Relaxed crystal structures

NaFe4As12 (Im-3), relaxed in r2SCAN:
{"group": "Im-3", "cell": {"a": 8.329}, "sites": [["Na", "2a", 0, 0, 0], ["Fe", "8c", 0.25, 0.25, 0.25], ["As", "24g", 0, 0.1514, 0.3448]]}
